Relaxed surfaces of Ba6Ta5O18 (R-3m)

Miller indices refer to the conventional cell with roughly a = 5.8 Å, c = 42.6 Å. A slab's termination, or an adsorbate's site, needn't be the most stable one. Unless it was free, the lattice is the bulk crystal's, which may come from another functional.

A (0001) slab with Ba4Ta3O12 beyond the crystal's formula (22 Ba, 66 O and 18 Ta atoms), relaxed in r2SCAN:
106
Lattice="5.7987 0 0 0 10.0436 0 0 0 42.5999" pbc="T T F"
Ba 0 0.254 8.252
O 1.442 2.345 8.424
O 4.357 2.345 8.424
O 2.899 9.976 8.629
Ta 2.899 1.698 9.344
Ba 0 3.668 10.169
Ba 2.899 8.236 10.538
O 0 8.649 10.575
O 1.429 0.947 10.825
O 4.37 0.947 10.825
O 2.899 3.326 10.751
O 1.517 5.835 10.833
O 4.281 5.835 10.833
Ta 2.899 4.992 11.723
Ta 0 0.05 11.761
Ba 0 6.705 12.838
Ba 2.899 1.682 12.998
O 1.456 9.181 13.009
O 4.343 9.181 13.009
O 1.44 4.146 13.101
O 4.358 4.146 13.101
O 2.899 6.686 13.097
O 0 1.666 13.164
Ta 0 3.356 14.184
Ta 2.899 8.354 14.187
O 2.899 0.006 15.32
O 0 5.045 15.342
O 1.449 7.549 15.347
O 4.35 7.549 15.347
O 1.452 2.525 15.387
O 4.346 2.525 15.387
Ba 2.899 5.026 15.397
Ba 0 10.04 15.395
Ta 2.899 1.68 16.619
Ta 0 6.701 16.589
O 1.466 0.832 17.625
O 4.332 0.832 17.625
O 1.437 5.866 17.626
O 4.362 5.866 17.626
O 0 8.354 17.629
O 2.899 3.32 17.655
Ba 0 3.356 17.899
Ba 2.899 8.364 17.894
Ta 2.899 5.03 19.087
Ta 0 10.037 19.087
O 0 1.64 19.938
O 2.899 6.669 19.948
O 1.421 9.223 19.949
O 4.378 9.223 19.949
O 1.479 4.21 19.951
O 4.32 4.21 19.951
Ba 2.899 1.678 20.497
Ba 0 6.692 20.496
Ba 0 3.352 22.104
Ba 2.899 8.366 22.103
O 1.479 5.833 22.649
O 4.32 5.833 22.649
O 1.421 0.821 22.651
O 4.378 0.821 22.651
O 2.899 3.375 22.652
O 0 8.404 22.662
Ta 0 0.007 23.513
Ta 2.899 5.014 23.513
Ba 2.899 1.679 24.706
Ba 0 6.687 24.7
O 2.899 6.724 24.945
O 0 1.689 24.971
O 1.437 4.177 24.974
O 4.362 4.177 24.974
O 1.466 9.212 24.975
O 4.332 9.212 24.975
Ta 0 3.342 26.011
Ta 2.899 8.364 25.981
Ba 0 0.004 27.205
Ba 2.899 5.018 27.202
O 1.452 7.519 27.213
O 4.346 7.519 27.213
O 1.449 2.494 27.253
O 4.35 2.494 27.253
O 0 4.999 27.258
O 2.899 10.037 27.28
Ta 2.899 1.69 28.413
Ta 0 6.687 28.415
O 0 8.378 29.436
O 2.899 3.358 29.503
O 1.44 5.897 29.499
O 4.358 5.897 29.499
O 1.456 0.863 29.591
O 4.343 0.863 29.591
Ba 2.899 8.362 29.602
Ba 0 3.339 29.762
Ta 0 9.993 30.839
Ta 2.899 5.052 30.877
O 1.517 4.208 31.767
O 4.281 4.208 31.767
O 2.899 6.718 31.849
O 1.429 9.097 31.775
O 4.37 9.097 31.775
O 0 1.394 32.025
Ba 2.899 1.807 32.062
Ba 0 6.375 32.431
Ta 2.899 8.345 33.256
O 2.899 0.067 33.97
O 1.442 7.698 34.176
O 4.357 7.698 34.176
Ba 0 9.789 34.348

A (0001) slab (6 Ba, 18 O and 5 Ta atoms), relaxed in r2SCAN:
29
Lattice="5.7987 0 0 -2.8993 5.0218 0 0 0 28.3955" pbc="T T F"
Ba 0 0 8.142
O 2.899 0.047 8.428
O 1.491 2.487 8.428
O 4.308 2.487 8.428
Ta 2.899 1.674 9.29
Ba 0 3.348 10.422
O 1.422 0.821 10.754
O 4.377 0.821 10.754
O 2.899 3.38 10.754
Ta 0 0 11.818
Ba 2.899 1.674 12.967
O 0 1.669 13.057
O -1.454 4.187 13.057
O 1.454 4.187 13.057
Ta 0 3.348 14.198
O 2.899 0.005 15.338
O 1.454 2.508 15.338
O 4.345 2.508 15.338
Ba 0 0 15.429
Ta 2.899 1.674 16.578
O 1.477 0.853 17.641
O 4.321 0.853 17.641
O 2.899 3.316 17.641
Ba 0 3.348 17.973
Ta 0 0 19.105
O 0 1.627 19.967
O -1.491 4.209 19.967
O 1.491 4.209 19.967
Ba 2.899 1.674 20.254
